Relaxed structures: I41/amd ScPO4(110) on P42/mnm TiO2(100)

1 cell of ScPO4(110) on 2 of TiO2(100), with [1-11] along [01-1]; the film is strained by +2.0% and −1.1% in the plane and −0.3% along its normal. The learned potential PET-MAD placed the film on the substrate, for up to three pairs of terminations. DFT then relaxed up to 6 Å on each side of the interface, with the rest of the substrate held and the rest of the film rigid, and the same atoms of each slab alone.

The interface (64 O, 8 P, 8 Sc and 16 Ti atoms), relaxed in r2SCAN+rVV10:
96
Lattice="2.9574 4.5875 0 -2.9574 4.5875 0 0 0 50.4" pbc="T T F"
O -0.002 1.715 6.989
O -0.002 6.302 6.989
Ti -1.482 6.798 7.964
Ti 1.475 6.798 7.964
O 0.003 3.413 8.745
O 0.003 8 8.745
O -1.478 5.592 9.332
O 1.48 5.592 9.332
Ti -0.01 4.555 10.206
Ti -0.01 9.142 10.206
O -1.479 3.74 11.1
O 1.478 3.74 11.1
O 0.001 1.45 11.614
O 0.001 6.037 11.614
Ti -1.479 2.294 12.519
Ti 1.479 2.294 12.519
O 0 3.192 13.417
O 0 7.779 13.417
O -1.479 5.485 13.915
O 1.479 5.485 13.915
Ti 0 0 14.813
Ti 0 4.588 14.813
O -1.479 3.689 15.711
O 1.479 3.689 15.711
O 0 1.396 16.208
O 0 5.983 16.208
Ti -1.479 2.294 17.106
Ti 1.479 2.294 17.106
O 0 3.192 18.004
O 0 7.779 18.004
O -1.479 5.485 18.502
O 1.479 5.485 18.502
Ti 0 0 19.4
Ti 0 4.588 19.4
O -1.475 3.733 20.331
O 1.475 3.701 20.296
O 0.039 6.043 20.733
O -0.04 1.414 20.807
Ti -1.438 2.369 21.717
Ti -1.448 6.766 21.663
O -0.021 7.776 22.594
O -0.014 3.118 22.708
O -1.371 5.328 22.842
O 1.305 5.546 23.137
Ti 2.741 4.615 23.786
Ti -0.18 4.56 24.165
O 1.559 3.729 24.855
O -1.954 5.106 25.088
O -0.698 2.937 25.366
O 0.262 5.984 25.521
Sc 1.274 2.201 26.302
P 1.279 6.821 26.328
O 0.32 7.699 27.131
O -0.707 1.408 27.174
O 0.763 3.697 27.782
O -1.177 5.4 27.858
P -0.197 4.525 28.654
Sc 2.762 4.527 28.651
O -1.187 3.683 29.484
O 0.806 5.333 29.501
O 0.284 1.396 30.126
O -0.681 7.634 30.109
P 1.283 2.226 30.955
Sc 1.285 6.814 30.957
O 0.317 3.083 31.788
O -0.708 5.956 31.786
O -2.187 3.661 32.443
O 1.796 5.375 32.442
Sc -0.194 4.522 33.273
P 2.762 4.518 33.275
O 1.762 3.706 34.115
O -2.156 5.336 34.113
O -0.677 3.044 34.744
O 0.285 6 34.74
Sc 1.285 2.226 35.583
P 1.283 6.814 35.581
O -0.708 1.368 36.413
O 0.317 7.67 36.414
O 0.77 3.661 37.069
O -1.162 5.375 37.068
P -0.196 4.518 37.902
Sc 2.763 4.522 37.9
O -1.191 3.7 38.744
O 0.798 5.341 38.742
O 0.29 1.407 39.362
O -0.682 7.636 39.362
P 1.283 2.227 40.192
Sc 1.285 6.815 40.237
O 0.32 3.094 41.027
O -0.71 5.946 41.024
O -2.234 3.587 41.742
O 1.845 5.453 41.742
Sc -0.194 4.522 42.416
P 2.763 4.52 42.635
O 1.627 3.848 43.419
O -2.016 5.191 43.419

The strained slab of I41/amd ScPO4(110) alone (32 O, 8 P and 8 Sc atoms), relaxed in r2SCAN+rVV10:
48
Lattice="2.9574 4.5875 0 -2.9574 4.5875 0 0 0 32" pbc="T T F"
O -0.524 2.909 7.014
O 0.162 6.154 7.014
P 1.298 6.825 7.801
Sc 1.298 2.237 8.002
O -0.745 1.301 8.689
O 0.384 7.761 8.69
O 0.787 3.664 9.405
O -1.149 5.398 9.405
P -0.181 4.532 10.237
Sc 2.776 4.531 10.203
O -1.174 3.708 11.068
O 0.812 5.356 11.067
O 0.302 1.416 11.684
O -0.665 7.647 11.684
P 1.298 2.237 12.527
Sc 1.299 6.825 12.528
O 0.331 3.094 13.36
O -0.694 5.967 13.358
O -2.173 3.672 14.014
O 1.81 5.386 14.014
Sc -0.18 4.534 14.845
P 2.776 4.529 14.847
O 1.776 3.717 15.687
O -2.142 5.348 15.685
O -0.663 3.055 16.316
O 0.299 6.011 16.312
Sc 1.3 2.237 17.155
P 1.298 6.825 17.153
O -0.694 1.379 17.985
O 0.331 7.682 17.986
O 0.785 3.672 18.641
O -1.148 5.386 18.64
P -0.182 4.529 19.473
Sc 2.778 4.534 19.471
O -1.177 3.711 20.316
O 0.812 5.352 20.314
O 0.304 1.418 20.934
O -0.668 7.647 20.934
P 1.298 2.238 21.764
Sc 1.3 6.826 21.809
O 0.335 3.105 22.599
O -0.696 5.957 22.596
O -2.22 3.598 23.314
O 1.859 5.464 23.314
Sc -0.18 4.534 23.987
P 2.777 4.531 24.207
O 1.641 3.859 24.991
O -2.002 5.202 24.991
